Relaxed point defects in InAl6Cu7O14 (P63/m)

Each is one defect in a periodic cell, named by the atoms that it adds and removes. Nearby atoms may have rearranged, and its site needn't be the most stable one. Unless it was free, the lattice is the bulk crystal's, which may come from another functional.

One O vacancy (Al36Cu42In6O83, charge +2), loosely relaxed in r2SCAN:
167
Lattice="0 0 11.3358 11.5668 6.6781 0 0 13.3562 0" pbc="T T T"
Al 4.44 3.769 0.027
Al 6.669 5.721 0.001
Al 8.758 7.639 0.015
Al 6.09 8.621 0.007
Al 10.951 9.61 0.005
Al 0.55 10.412 0.002
Al 8.271 10.449 0.01
Al 5.478 11.389 0.012
In 7.743 13.347 0.047
Al 9.342 18.095 -0.001
In 0 0.007 0.059
O 7.715 4.455 0.949
O 3.837 11.131 0.924
O 11.563 11.135 0.946
O 5.509 15.839 0.944
O 0.638 1.8 0.994
O 2.765 3.479 0.964
O 5.09 5.247 1.002
O 2.018 6.316 0.986
O 9.726 6.319 1.016
O 7.139 7.327 0.977
O 4.463 8.441 0.989
O 1.654 9.192 0.956
O 9.356 9.204 0.982
O 6.614 10.196 0.982
O 1.275 11.932 0.98
O 8.946 11.933 1.005
O 5.807 13.048 0.979
O 10.996 14.003 0.96
O 8.322 15.14 0.989
O 10.49 16.866 0.969
Cu 0.696 1.73 2.839
Cu 2.785 3.405 2.831
Cu 7.722 4.467 2.837
Cu 5.093 5.274 2.844
Cu 2.02 6.329 2.828
Cu 7.153 7.328 2.845
Cu 4.466 8.436 2.832
Cu 1.646 9.197 2.82
Cu 9.342 9.208 2.849
Cu 6.621 10.167 2.848
Cu 11.555 11.143 2.832
Cu 3.831 11.173 2.822
Cu 8.949 11.934 2.845
Cu 1.299 12.019 2.825
Cu 5.744 13.066 2.821
Cu 11.005 13.999 2.825
Cu 8.339 15.143 2.828
Cu 5.443 15.826 2.813
Cu 10.472 16.856 2.834
Cu 9.728 6.325 2.861
Cu 3.274 14.05 2.858
O 0.623 1.753 4.681
O 2.78 3.487 4.696
O 0.001 4.444 4.709
O 7.712 4.458 4.717
O 5.089 5.261 4.677
O 2.019 6.313 4.662
O 9.737 6.323 4.697
O 7.144 7.327 4.706
O 4.466 8.455 4.668
O 1.651 9.208 4.677
O 9.363 9.198 4.708
O 6.627 10.192 4.705
O 3.855 11.145 4.71
O 8.943 11.938 4.676
O 1.24 11.973 4.668
O 5.848 13.003 4.659
O 10.995 14.002 4.686
O 8.317 15.134 4.66
O 5.488 15.87 4.681
O 10.486 16.872 4.692
O 3.275 14.003 4.776
Al 1.048 7.637 5.649
Al 0.57 10.449 5.646
In 7.709 13.351 5.642
Al 2.236 1.943 5.706
Al 4.429 3.768 5.668
Al 1.624 4.728 5.657
Al 6.662 5.721 5.678
In 3.856 6.676 5.667
Al 8.761 7.639 5.678
Al 6.09 8.63 5.669
Al 3.283 9.588 5.653
Al 10.991 9.586 5.666
Al 8.282 10.45 5.676
Al 5.476 11.407 5.675
Al 2.806 12.403 5.701
Al 10.515 12.397 5.669
In 0.007 13.358 5.718
Al 4.9 14.315 5.684
Al 9.945 15.307 5.657
Al 7.141 16.27 5.655
Al 9.335 18.086 5.677
O 3.865 2.236 6.648
O 1.081 3.172 6.62
O 6.061 4.148 6.632
O 0.569 6.03 6.619
O 8.281 6.03 6.644
O 2.619 8.094 6.64
O 0.001 8.903 6.597
O 7.708 8.91 6.623
O 4.931 9.851 6.631
O 2.2 10.832 6.613
O 9.918 10.837 6.634
O 9.545 13.719 6.648
O 6.484 14.771 6.63
O 8.794 16.524 6.625
O 3.243 4.899 6.657
O 5.694 7.039 6.662
O 10.334 8.102 6.678
O 7.099 11.594 6.666
O 4.434 12.7 6.662
O 1.836 13.714 6.743
O 10.965 18.25 6.669
Cu 1.05 3.217 8.467
Cu 6.062 4.137 8.498
Cu 3.248 4.896 8.5
Cu 0.551 6.043 8.481
Cu 8.276 6.035 8.509
Cu 5.691 7.032 8.502
Cu 2.624 8.06 8.48
Cu 10.342 8.092 8.523
Cu 7.707 8.912 8.509
Cu 4.943 9.855 8.495
Cu 2.188 10.765 8.458
Cu 9.905 10.83 8.497
Cu 7.093 11.614 8.514
Cu 4.405 12.723 8.525
Cu 9.528 13.717 8.491
Cu 6.552 14.772 8.457
Cu 3.869 15.56 8.534
Cu 11.56 15.574 8.481
Cu 8.817 16.544 8.487
Cu 10.973 18.269 8.514
Cu 1.901 13.73 8.601
O 1.026 3.229 10.33
O 5.7 7.031 10.348
O 2.624 8.058 10.329
O 2.178 10.749 10.319
O 9.545 13.718 10.34
O 6.579 14.781 10.294
O 6.055 4.137 10.373
O 3.243 4.862 10.352
O 0.559 6.037 10.354
O 8.29 6.036 10.378
O 10.355 8.09 10.37
O 7.708 8.913 10.4
O 4.928 9.854 10.368
O 9.892 10.842 10.368
O 7.077 11.612 10.368
O 4.376 12.755 10.423
O 11.562 15.572 10.374
O 8.818 16.544 10.36
O 10.989 18.28 10.364
O 1.957 13.74 10.527
O 3.834 15.507 10.474
Al 2.121 2.103 11.218
Al 2.759 12.208 11.193
Al 5.078 14.345 11.178
Al 1.598 4.775 11.326
In 3.861 6.659 11.323
Al 1.046 7.631 11.324
Al 3.285 9.525 11.323
Al 10.51 12.404 11.321
Al 9.949 15.306 11.325
Al 7.184 16.288 11.317

One O vacancy (Al36Cu42In6O83, charge +1, atomic moments summing to 0.6 μB), loosely relaxed in r2SCAN:
167
Lattice="0 0 11.3358 11.5668 6.6781 0 0 13.3562 0" pbc="T T T"
Al 4.436 3.771 0.026
Al 6.666 5.72 0
Al 8.759 7.639 0.014
Al 6.091 8.623 0.006
Al 10.966 9.604 0.005
Al 0.557 10.423 0.002
Al 8.275 10.447 0.008
Al 5.48 11.393 0.013
In 7.733 13.349 0.021
Al 9.339 18.09 -0.001
In 0.003 0.005 0.053
O 7.715 4.455 0.946
O 3.847 11.116 0.935
O 11.564 11.138 0.943
O 0.612 1.8 1.001
O 2.763 3.512 0.969
O 5.09 5.257 0.999
O 2.017 6.32 0.983
O 9.724 6.318 1.011
O 7.14 7.326 0.973
O 4.464 8.442 0.985
O 1.653 9.191 0.954
O 9.356 9.204 0.977
O 6.621 10.189 0.976
O 1.251 11.921 0.989
O 8.945 11.939 0.995
O 5.848 13.02 0.984
O 10.997 14.004 0.957
O 8.322 15.134 0.983
O 5.52 15.864 0.954
O 10.486 16.863 0.964
Cu 3.278 14.028 2.729
Cu 0.672 1.738 2.848
Cu 2.78 3.435 2.839
Cu 7.719 4.462 2.835
Cu 5.089 5.274 2.843
Cu 2.021 6.326 2.826
Cu 7.153 7.325 2.841
Cu 4.463 8.439 2.829
Cu 1.648 9.202 2.82
Cu 9.348 9.21 2.845
Cu 6.622 10.169 2.844
Cu 11.561 11.137 2.831
Cu 3.839 11.161 2.83
Cu 8.949 11.938 2.838
Cu 1.28 12.001 2.835
Cu 5.784 13.043 2.828
Cu 11.006 14 2.823
Cu 8.33 15.134 2.825
Cu 5.457 15.846 2.823
Cu 10.473 16.855 2.832
Cu 9.73 6.322 2.858
O 0.615 1.758 4.69
O 2.778 3.495 4.704
O 0.001 4.445 4.713
O 7.712 4.457 4.719
O 5.088 5.262 4.681
O 2.017 6.313 4.665
O 9.738 6.322 4.697
O 7.144 7.327 4.705
O 4.466 8.456 4.669
O 1.65 9.207 4.682
O 9.363 9.199 4.708
O 6.628 10.19 4.705
O 3.855 11.14 4.718
O 8.943 11.94 4.674
O 1.235 11.965 4.679
O 5.857 12.999 4.669
O 3.277 14.004 4.716
O 10.997 14.002 4.688
O 8.317 15.133 4.663
O 5.495 15.874 4.69
O 10.484 16.871 4.694
Al 1.05 7.638 5.648
Al 0.572 10.45 5.65
In 7.708 13.353 5.646
Al 2.24 1.939 5.681
Al 4.428 3.763 5.669
Al 1.623 4.726 5.661
Al 6.663 5.72 5.675
In 3.853 6.683 5.661
Al 8.761 7.639 5.674
Al 6.088 8.63 5.665
Al 3.283 9.589 5.657
Al 10.995 9.586 5.669
Al 8.282 10.45 5.67
Al 5.475 11.41 5.675
Al 2.808 12.41 5.68
Al 10.516 12.396 5.665
In 0.009 13.358 5.713
Al 4.894 14.314 5.663
Al 9.944 15.307 5.653
Al 7.138 16.268 5.658
Al 9.334 18.086 5.674
O 1.083 3.171 6.627
O 6.06 4.151 6.634
O 0.568 6.031 6.622
O 8.28 6.03 6.643
O 2.619 8.094 6.645
O 0 8.903 6.599
O 7.708 8.909 6.619
O 4.933 9.851 6.633
O 2.202 10.833 6.618
O 9.917 10.836 6.634
O 9.548 13.719 6.647
O 6.48 14.77 6.636
O 3.861 15.583 6.639
O 8.793 16.524 6.626
O 3.247 4.903 6.656
O 5.694 7.04 6.659
O 10.331 8.1 6.677
O 7.101 11.59 6.664
O 4.428 12.707 6.657
O 1.846 13.717 6.723
O 10.96 18.25 6.669
Cu 1.071 3.194 8.48
Cu 6.06 4.142 8.499
Cu 3.253 4.9 8.499
Cu 0.555 6.039 8.484
Cu 8.274 6.034 8.507
Cu 5.69 7.034 8.5
Cu 2.625 8.071 8.483
Cu 10.34 8.088 8.521
Cu 7.709 8.908 8.505
Cu 4.945 9.856 8.497
Cu 2.198 10.797 8.47
Cu 9.911 10.827 8.497
Cu 7.096 11.604 8.508
Cu 4.399 12.729 8.529
Cu 9.535 13.717 8.488
Cu 6.52 14.77 8.468
Cu 3.858 15.556 8.535
Cu 11.563 15.578 8.483
Cu 8.81 16.539 8.489
Cu 10.967 18.269 8.513
Cu 1.892 13.728 8.588
O 1.052 3.204 10.347
O 3.249 4.876 10.345
O 5.7 7.034 10.344
O 2.624 8.071 10.33
O 2.19 10.782 10.335
O 9.55 13.717 10.335
O 6.533 14.776 10.31
O 6.056 4.145 10.37
O 0.564 6.034 10.354
O 8.287 6.035 10.376
O 10.349 8.088 10.366
O 7.711 8.908 10.395
O 4.935 9.852 10.366
O 9.902 10.837 10.366
O 7.085 11.597 10.357
O 4.382 12.748 10.427
O 11.564 15.577 10.375
O 8.808 16.537 10.359
O 10.978 18.276 10.359
O 1.929 13.736 10.499
O 3.836 15.523 10.472
Al 2.152 2.062 11.291
Al 1.607 4.76 11.328
In 3.859 6.665 11.328
Al 1.047 7.633 11.327
Al 3.285 9.545 11.323
Al 2.771 12.257 11.263
Al 10.514 12.402 11.324
Al 5.026 14.336 11.263
Al 9.947 15.306 11.328
Al 7.168 16.281 11.322

One Cu vacancy (Al36Cu41In6O84, charge -1), loosely relaxed in r2SCAN:
167
Lattice="0 0 11.3358 11.5668 6.6781 0 0 13.3562 0" pbc="T T T"
Al 2.196 1.947 0.041
Al 4.417 3.762 0.002
In 3.855 6.681 0.003
Al 1.05 7.642 0.002
Al 6.09 8.629 0.002
Al 11.024 9.564 0.033
Al 8.295 10.444 0.001
Al 4.896 14.316 0.002
Al 9.946 15.309 0.005
In 0.011 0.031 0.101
O 3.861 11.127 0.941
O 7.707 17.804 0.942
O 0.612 1.794 0.979
O 2.779 3.522 0.971
O 0.003 4.468 0.952
O 5.09 5.264 0.988
O 2.015 6.324 0.988
O 9.699 6.308 1
O 7.134 7.325 0.963
O 4.463 8.455 0.99
O 1.651 9.199 0.964
O 9.35 9.198 0.971
O 6.628 10.187 0.964
O 1.247 11.92 0.999
O 8.943 11.947 0.988
O 5.876 12.995 0.987
O 3.294 13.993 0.97
O 10.997 14.01 0.964
O 8.318 15.131 0.987
O 5.507 15.878 0.965
O 10.483 16.867 0.964
Cu 2.783 3.526 2.832
Cu 0.006 4.478 2.833
Cu 5.079 5.263 2.832
Cu 2.02 6.315 2.832
Cu 9.664 6.287 2.835
Cu 7.148 7.328 2.832
Cu 4.464 8.448 2.832
Cu 1.645 9.201 2.832
Cu 9.305 9.216 2.833
Cu 6.629 10.178 2.832
Cu 3.864 11.135 2.833
Cu 1.261 11.88 2.834
Cu 8.945 11.944 2.833
Cu 5.881 12.997 2.832
Cu 3.336 13.979 2.832
Cu 11.009 14.001 2.832
Cu 8.316 15.123 2.833
Cu 5.493 15.887 2.832
Cu 10.478 16.864 2.833
Cu 7.702 17.799 2.832
O 0.612 1.791 4.685
O 2.779 3.52 4.694
O 0.003 4.467 4.714
O 5.091 5.264 4.676
O 2.015 6.324 4.676
O 9.701 6.308 4.67
O 7.135 7.325 4.702
O 4.464 8.455 4.675
O 1.651 9.198 4.702
O 9.351 9.198 4.695
O 6.629 10.186 4.701
O 3.862 11.127 4.725
O 1.247 11.92 4.669
O 8.944 11.946 4.678
O 5.877 12.995 4.677
O 3.295 13.994 4.694
O 10.997 14.01 4.701
O 8.318 15.13 4.679
O 5.507 15.877 4.701
O 10.484 16.868 4.703
O 7.708 17.804 4.724
In 0.014 0.036 5.568
Al 2.194 1.945 5.624
Al 11.025 9.561 5.632
Al 4.417 3.763 5.663
Al 1.622 4.728 5.67
Al 6.659 5.717 5.671
In 3.853 6.678 5.66
Al 1.049 7.641 5.663
Al 8.763 7.638 5.668
Al 6.091 8.63 5.663
Al 3.283 9.587 5.671
Al 8.295 10.443 5.666
Al 0.572 10.459 5.67
Al 5.483 11.405 5.671
Al 2.805 12.399 5.677
Al 10.521 12.389 5.672
In 7.712 13.35 5.671
Al 4.896 14.315 5.663
Al 9.947 15.31 5.661
Al 7.136 16.268 5.671
Al 9.338 18.092 5.678
O 3.841 2.222 6.606
O 1.093 3.202 6.646
O 6.055 4.153 6.635
O 0.569 6.042 6.634
O 8.27 6.028 6.637
O 0 8.914 6.615
O 7.707 8.904 6.615
O 4.94 9.847 6.635
O 2.21 10.827 6.637
O 9.925 10.824 6.629
O 4.432 12.704 6.636
O 8.797 16.529 6.636
O 10.969 18.292 6.648
O 3.254 4.911 6.658
O 5.692 7.04 6.657
O 2.625 8.092 6.659
O 10.32 8.078 6.659
O 7.109 11.579 6.66
O 1.843 13.697 6.661
O 9.553 13.719 6.658
O 6.477 14.77 6.657
Cu 3.827 2.219 8.5
Cu 1.098 3.209 8.5
Cu 6.057 4.144 8.5
Cu 3.254 4.917 8.5
Cu 0.561 6.036 8.5
Cu 8.266 6.033 8.501
Cu 5.684 7.037 8.5
Cu 2.63 8.085 8.5
Cu 10.339 8.058 8.502
Cu 7.716 8.9 8.501
Cu 4.948 9.854 8.5
Cu 2.21 10.823 8.501
Cu 9.937 10.8 8.5
Cu 7.112 11.584 8.501
Cu 4.415 12.712 8.5
Cu 1.819 13.693 8.502
Cu 9.55 13.715 8.5
Cu 6.475 14.767 8.5
Cu 11.564 15.6 8.501
Cu 8.811 16.543 8.501
Cu 10.979 18.326 8.501
O 3.254 4.911 10.343
O 5.693 7.04 10.342
O 2.625 8.093 10.341
O 10.321 8.079 10.345
O 7.108 11.579 10.342
O 1.842 13.698 10.344
O 9.554 13.719 10.343
O 6.477 14.77 10.343
O 3.842 2.222 10.394
O 1.092 3.201 10.356
O 6.055 4.153 10.365
O 0.569 6.043 10.366
O 8.27 6.027 10.365
O -0.001 8.914 10.387
O 7.707 8.904 10.388
O 4.94 9.847 10.365
O 2.21 10.827 10.364
O 9.924 10.824 10.371
O 4.431 12.704 10.365
O 8.798 16.53 10.366
O 10.969 18.292 10.354
Al 1.621 4.728 11.331
Al 6.659 5.717 11.33
Al 8.763 7.637 11.334
Al 3.283 9.588 11.33
Al 0.572 10.46 11.333
Al 5.481 11.405 11.33
Al 2.804 12.399 11.325
Al 10.521 12.388 11.329
In 7.712 13.353 11.33
Al 7.136 16.267 11.33
Al 9.338 18.094 11.325

One Al vacancy (Al35Cu42In6O84, charge -3), loosely relaxed in r2SCAN:
167
Lattice="0 0 11.3358 11.5668 6.6781 0 0 13.3562 0" pbc="T T T"
Al 2.255 1.967 0.008
Al 4.439 3.764 0.016
Al 1.577 4.653 0.007
Al 6.643 5.702 0.004
In 3.839 6.678 0
In 11.525 6.91 0.001
Al 1.041 7.636 0
Al 8.729 7.65 -0.001
Al 0.559 10.512 0
Al 4.946 14.301 0.009
Al 9.96 15.31 0.014
Al 7.161 16.253 0.016
Al 9.339 18.116 0.001
O 7.067 7.289 0.95
O 3.839 11.141 0.934
O 2.848 3.526 0.998
O 0.081 4.615 1.025
O 5.097 5.26 1.003
O 9.699 6.308 1.006
O 2.044 6.368 0.988
O 4.437 8.463 0.976
O 9.102 9.105 1.028
O 1.645 9.237 0.957
O 6.566 10.191 0.951
O 8.942 11.928 1.018
O 1.205 11.994 0.967
O 5.91 12.989 0.983
O 3.376 13.978 0.959
O 11.007 14.046 0.964
O 8.328 15.112 0.997
O 5.546 15.87 0.985
O 10.481 16.881 0.97
O 7.709 17.79 0.972
O 0.887 1.636 1.131
Cu 2.791 3.502 2.849
Cu 0.022 4.462 2.832
Cu 5.088 5.261 2.841
Cu 2.019 6.327 2.821
Cu 9.719 6.316 2.835
Cu 7.137 7.319 2.809
Cu 4.449 8.451 2.814
Cu 1.64 9.233 2.816
Cu 9.291 9.181 2.818
Cu 6.611 10.178 2.804
Cu 3.844 11.144 2.814
Cu 8.943 11.938 2.84
Cu 1.211 11.993 2.805
Cu 5.896 12.996 2.82
Cu 3.311 14.005 2.819
Cu 11.016 14.003 2.818
Cu 8.324 15.109 2.835
Cu 5.516 15.885 2.844
Cu 10.476 16.869 2.832
Cu 7.716 17.798 2.847
Cu 0.698 1.731 2.884
O 0.612 1.78 4.715
O 2.78 3.508 4.722
O 0.005 4.45 4.729
O 5.093 5.259 4.688
O 2.014 6.317 4.676
O 9.725 6.307 4.683
O 7.14 7.319 4.688
O 4.459 8.453 4.663
O 1.647 9.206 4.692
O 9.361 9.206 4.689
O 6.622 10.187 4.683
O 3.853 11.134 4.71
O 1.23 11.944 4.665
O 8.943 11.951 4.684
O 5.874 13.001 4.672
O 3.292 14.008 4.701
O 10.997 14.007 4.697
O 8.318 15.131 4.686
O 5.51 15.881 4.715
O 10.481 16.867 4.707
O 7.711 17.804 4.738
Al 8.76 7.642 5.647
Al 6.089 8.629 5.644
Al 8.286 10.445 5.649
Al 2.233 1.953 5.684
Al 4.428 3.768 5.68
Al 1.62 4.726 5.682
Al 6.663 5.721 5.677
In 3.852 6.677 5.658
Al 1.047 7.638 5.657
Al 3.281 9.59 5.659
Al 10.996 9.592 5.673
Al 0.571 10.451 5.66
Al 5.479 11.406 5.657
Al 2.805 12.401 5.661
Al 10.52 12.392 5.669
In 0.004 13.355 5.672
In 7.71 13.353 5.677
Al 4.905 14.315 5.665
Al 9.947 15.306 5.666
Al 7.14 16.266 5.684
Al 9.333 18.086 5.686
O 1.085 3.178 6.649
O 6.063 4.156 6.648
O 0.569 6.038 6.632
O 8.276 6.033 6.639
O 5.691 7.044 6.645
O 2.622 8.097 6.645
O 10.327 8.095 6.627
O 0.003 8.909 6.61
O 7.703 8.904 6.59
O 4.935 9.849 6.615
O 2.205 10.835 6.624
O 9.915 10.828 6.619
O 7.099 11.576 6.646
O 4.427 12.704 6.625
O 3.861 15.579 6.627
O 8.796 16.525 6.646
O 3.252 4.91 6.667
O 1.848 13.709 6.659
O 9.555 13.719 6.659
O 6.479 14.768 6.664
O 10.961 18.26 6.671
Cu 1.154 3.167 8.524
Cu 6.067 4.142 8.522
Cu 3.262 4.914 8.521
Cu 0.565 6.027 8.504
Cu 8.257 6.032 8.521
Cu 5.672 7.036 8.492
Cu 10.265 8.027 8.461
Cu 2.619 8.095 8.493
Cu 7.688 8.898 8.484
Cu 4.933 9.856 8.487
Cu 2.202 10.841 8.497
Cu 9.875 10.85 8.487
Cu 7.095 11.576 8.498
Cu 4.424 12.702 8.498
Cu 1.851 13.715 8.505
Cu 9.566 13.718 8.513
Cu 6.493 14.765 8.513
Cu 3.868 15.585 8.527
Cu 11.564 15.606 8.508
Cu 8.814 16.539 8.522
Cu 10.957 18.315 8.53
O 10.127 7.873 10.218
O 1.331 3.164 10.319
O 5.661 7.03 10.327
O 2.61 8.111 10.329
O 4.898 9.847 10.347
O 9.741 11.013 10.273
O 7.056 11.575 10.332
O 1.868 13.715 10.331
O 9.579 13.763 10.348
O 6.068 4.133 10.384
O 3.301 4.919 10.355
O 0.586 6.038 10.354
O 8.211 5.974 10.382
O 0.006 8.943 10.386
O 7.637 8.898 10.353
O 2.198 10.855 10.358
O 4.439 12.703 10.356
O 6.52 14.757 10.351
O 3.928 15.567 10.406
O 8.805 16.535 10.384
O 10.962 18.32 10.369
Al 6.071 8.637 11.328
Al 3.261 9.601 11.315
Al 8.37 10.394 11.317
Al 5.476 11.402 11.323
Al 10.542 12.279 11.326
Al 2.788 12.429 11.332
In 7.761 13.308 11.3

One Al vacancy (Al35Cu42In6O84, charge -2, atomic moments summing to 1.1 μB), loosely relaxed in r2SCAN:
167
Lattice="0 0 11.3358 11.5668 6.6781 0 0 13.3562 0" pbc="T T T"
Al 2.257 1.965 0.009
Al 4.441 3.763 0.018
Al 1.58 4.654 0.007
Al 6.643 5.702 0.004
In 3.841 6.679 0
In 11.527 6.904 0.002
Al 1.04 7.638 0
Al 8.727 7.648 0
Al 0.559 10.513 0
Al 4.947 14.301 0.008
Al 9.96 15.31 0.014
Al 7.161 16.252 0.016
Al 9.341 18.115 0.002
O 3.839 11.141 0.935
O 2.846 3.527 0.998
O 0.08 4.608 1.026
O 5.095 5.26 1.004
O 9.7 6.311 1.006
O 2.041 6.364 0.99
O 7.068 7.29 0.952
O 4.438 8.463 0.979
O 9.107 9.105 1.029
O 1.645 9.237 0.959
O 6.569 10.19 0.953
O 8.946 11.924 1.017
O 1.205 11.995 0.971
O 5.91 12.988 0.985
O 3.374 13.98 0.96
O 11.007 14.043 0.965
O 8.329 15.111 0.997
O 5.546 15.869 0.986
O 10.482 16.881 0.972
O 7.711 17.791 0.971
O 0.883 1.642 1.13
Cu 2.794 3.5 2.849
Cu 0.023 4.472 2.829
Cu 5.087 5.26 2.841
Cu 2.015 6.328 2.82
Cu 9.72 6.313 2.833
Cu 7.136 7.315 2.81
Cu 4.45 8.453 2.815
Cu 1.638 9.236 2.816
Cu 9.272 9.179 2.818
Cu 6.609 10.18 2.804
Cu 3.843 11.146 2.814
Cu 8.944 11.936 2.837
Cu 1.211 11.992 2.807
Cu 5.894 12.998 2.821
Cu 3.313 14.003 2.819
Cu 11.013 14.009 2.819
Cu 8.323 15.111 2.835
Cu 5.518 15.883 2.845
Cu 10.476 16.871 2.832
Cu 7.717 17.797 2.846
Cu 0.706 1.744 2.88
O 0.612 1.784 4.71
O 2.777 3.509 4.721
O 0.005 4.45 4.726
O 5.091 5.26 4.688
O 2.011 6.315 4.672
O 9.725 6.309 4.681
O 7.14 7.32 4.687
O 4.459 8.452 4.663
O 1.648 9.204 4.689
O 9.36 9.206 4.686
O 6.625 10.187 4.68
O 3.853 11.133 4.709
O 1.23 11.946 4.666
O 8.945 11.948 4.678
O 5.874 13 4.672
O 3.29 14.009 4.699
O 10.999 14.005 4.695
O 8.318 15.131 4.685
O 5.51 15.88 4.715
O 10.482 16.868 4.706
O 7.712 17.805 4.735
Al 8.76 7.641 5.646
Al 6.089 8.631 5.645
In 0.002 0.002 5.67
Al 2.234 1.952 5.683
Al 4.429 3.767 5.679
Al 1.622 4.728 5.681
Al 6.664 5.719 5.676
In 3.847 6.678 5.66
Al 1.048 7.638 5.658
Al 3.28 9.59 5.659
Al 10.995 9.589 5.672
Al 0.572 10.449 5.661
Al 8.285 10.447 5.65
Al 5.479 11.406 5.657
Al 2.807 12.401 5.661
Al 10.517 12.395 5.67
In 7.715 13.351 5.676
Al 4.904 14.315 5.665
Al 9.947 15.305 5.666
Al 7.141 16.267 5.683
Al 9.332 18.085 5.685
O 6.061 4.157 6.65
O 0.568 6.035 6.633
O 8.277 6.035 6.641
O 5.693 7.044 6.646
O 2.622 8.096 6.647
O 10.326 8.097 6.632
O 0.002 8.907 6.612
O 7.705 8.905 6.592
O 4.936 9.848 6.617
O 2.204 10.836 6.625
O 9.917 10.827 6.621
O 7.1 11.576 6.648
O 4.428 12.704 6.627
O 3.86 15.58 6.629
O 8.797 16.525 6.648
O 1.084 3.179 6.652
O 3.251 4.908 6.672
O 1.846 13.71 6.66
O 9.556 13.718 6.662
O 6.479 14.768 6.664
O 10.961 18.261 6.67
Cu 1.167 3.169 8.525
Cu 6.069 4.14 8.522
Cu 3.26 4.907 8.523
Cu 0.562 6.029 8.505
Cu 8.258 6.029 8.521
Cu 5.677 7.038 8.491
Cu 10.251 8.028 8.463
Cu 2.618 8.097 8.494
Cu 7.688 8.901 8.484
Cu 4.931 9.858 8.488
Cu 2.202 10.84 8.497
Cu 9.875 10.853 8.488
Cu 7.093 11.576 8.498
Cu 4.426 12.701 8.498
Cu 1.856 13.71 8.505
Cu 9.565 13.72 8.514
Cu 6.497 14.761 8.512
Cu 3.874 15.579 8.527
Cu 11.564 15.606 8.508
Cu 8.815 16.537 8.522
Cu 10.959 18.312 8.528
O 10.127 7.881 10.219
O 1.324 3.162 10.318
O 5.663 7.029 10.325
O 2.61 8.108 10.33
O 4.9 9.846 10.347
O 9.744 11.009 10.271
O 7.058 11.573 10.331
O 1.866 13.718 10.33
O 9.579 13.76 10.348
O 6.519 14.757 10.349
O 6.067 4.134 10.382
O 3.298 4.917 10.354
O 0.586 6.034 10.354
O 8.213 5.976 10.38
O 0.006 8.943 10.385
O 7.638 8.898 10.352
O 2.198 10.855 10.358
O 4.438 12.704 10.356
O 3.926 15.568 10.405
O 8.805 16.535 10.382
O 10.962 18.322 10.365
Al 6.069 8.637 11.327
Al 3.261 9.602 11.316
Al 8.368 10.395 11.315
Al 5.476 11.404 11.322
Al 10.541 12.281 11.323
Al 2.787 12.428 11.332
In 7.758 13.307 11.3
